Relaxed crystal structures

MgH2 (Cmce), relaxed in rev-vdW-DF2:
{"group": "Cmce", "cell": {"a": 3.025, "b": 5.205, "c": 8.865}, "sites": [["Mg", "4a", 0, 0, 0], ["H", "8f", 0, 0.3337, 0.1049]]}

CSe2 (Cmce), relaxed in rev-vdW-DF2:
{"group": "Cmce", "cell": {"a": 6.534, "b": 5.762, "c": 8.994}, "sites": [["C", "4a", 0, 0, 0], ["Se", "8f", 0, 0.2191, 0.1284]]}

ZnH2 (Cmce), relaxed in rev-vdW-DF2:
{"group": "Cmce", "cell": {"a": 3.827, "b": 4.302, "c": 8.166}, "sites": [["Zn", "4a", 0, 0, 0], ["H", "8f", 0, 0.2786, 0.1244]]}

ZnH2 (Cmce), relaxed in rev-vdW-DF2:
{"group": "Cmce", "cell": {"a": 2.783, "b": 4.8, "c": 8.712}, "sites": [["Zn", "4a", 0, 0, 0], ["H", "8f", 0, 0.3334, 0.1123]]}

BeH2 (Cmce), relaxed in rev-vdW-DF2:
{"group": "Cmce", "cell": {"a": 2.327, "b": 4.025, "c": 8.18}, "sites": [["Be", "4a", 0, 0, 0], ["H", "8f", 0, 0.3335, 0.1064]]}

P2O (Cmce), relaxed in rev-vdW-DF2:
{"group": "Cmce", "cell": {"a": 3.428, "b": 7.758, "c": 7.943}, "sites": [["O", "4a", 0, 0, 0], ["P", "8f", 0, 0.1964, 0.0802]]}
